Relaxed structures from a DFT study of the aqueous cleavage of the Si-C bond of Si(OSiH3)(OH)2-CH3 (a cluster model of a low-k organosilicate) by acid hydrolysis with H3O⁺; 3 further explicit waters

They can include metastable forms and fragments. Learned potentials proposed many of the starting structures.

The reactants' complex (1 C, 17 H, 7 O and 2 Si atoms, charge +1, singlet), relaxed in B3LYP-D4 in a continuum of water:
27
pbc="F F F"
O 1.312 0.341 1.458
Si 1.435 0.28 -0.166
O 1.159 -1.257 -0.732
O 0.19 1.135 -0.84
Si -0.363 1.56 -2.349
C 3.063 0.957 -0.687
O -0.246 -1.468 2.856
O -2.255 -0.99 1.24
O -1.906 1.536 1.04
O -1.455 -2.061 -0.925
H 0.745 -0.295 1.953
H 1.782 -1.966 -0.509
H 0.721 2.223 -3.11
H -0.817 0.35 -3.074
H -1.497 2.488 -2.147
H 3.205 1.973 -0.284
H 3.884 0.322 -0.317
H 3.132 1.008 -1.785
H -1.537 -1.241 1.905
H -0.394 -1.249 3.791
H 0.106 -2.373 2.852
H -2.187 0.033 1.141
H -1.973 -1.412 0.336
H -1.146 1.568 0.422
H -2.619 2.029 0.603
H -0.497 -1.823 -0.948
H -1.841 -1.667 -1.723

The products' complex (1 C, 17 H, 7 O and 2 Si atoms, charge +1, singlet), relaxed in B3LYP-D4 in a continuum of water:
27
pbc="F F F"
O -2.492 -2.3 -1.344
Si -1.463 -1.254 -0.634
O -1.316 -0.056 -1.713
O -1.965 -0.758 0.818
Si -2.492 0.376 1.889
C 2.488 -0.024 -1.934
O -0.017 -1.984 -0.281
O 1.033 1.409 1.575
O 0.002 2.131 -0.824
O 1.405 -1.014 1.664
H -2.698 -3.138 -0.905
H -0.828 0.762 -1.44
H -2.314 1.73 1.315
H -1.706 0.244 3.137
H -3.926 0.135 2.172
H 2.319 0.128 -0.859
H 3.565 -0.126 -2.129
H 1.967 -0.936 -2.258
H 1.868 1.89 1.693
H 0.526 -2.328 -1.009
H 2.094 0.838 -2.492
H -0.588 2.897 -0.737
H 0.677 1.688 0.689
H 0.867 -1.436 0.915
H 0.698 2.411 -1.441
H 1.051 -1.354 2.505
H 1.244 0.072 1.628

An intermediate (1 C, 17 H, 7 O and 2 Si atoms, charge +1, singlet), relaxed in B3LYP-D4 in a continuum of water:
27
pbc="F F F"
O 0.202 -1.682 0.307
Si -0.984 -0.702 0.588
O -0.854 0.823 0.907
O -2.388 -1.364 0.795
Si -4.054 -1.418 0.975
C -1.571 -0.175 -2.163
O 3.057 0.643 2.023
O 1.207 2.204 0.616
O 2.586 -1.01 -0.009
O 2.143 1.204 -1.665
H 1.211 -1.413 0.175
H 0.007 1.416 0.789
H -4.619 -1.762 -0.345
H -4.512 -0.09 1.43
H -4.333 -2.464 1.978
H -1.63 -0.144 -3.262
H -1.721 -1.226 -1.867
H -2.358 0.467 -1.744
H 3.205 -1.752 -0.093
H 2.416 1.315 1.704
H 2.707 0.34 2.875
H 1.576 1.974 -0.286
H 1.048 3.161 0.628
H 2.857 -0.485 0.8
H 2.419 0.356 -1.252
H -0.572 0.194 -1.882
H 2.956 1.592 -2.022
